Relaxed structures from a DFT study of TiP (P63/mmc)

They can include metastable forms and reference structures, such as a clean host or a free molecule. Learned potentials proposed many of the starting structures, and made any amorphous part.

A crystal (TiP), relaxed in rev-vdW-DF2:
{"group": "P6_3/mmc", "cell": {"a": 3.487, "c": 11.679}, "sites": [["P", "2a", 0, 0, 0], ["P", "2d", "1/3", "2/3", 0.75], ["Ti", "4f", "1/3", "2/3", 0.1164]]}
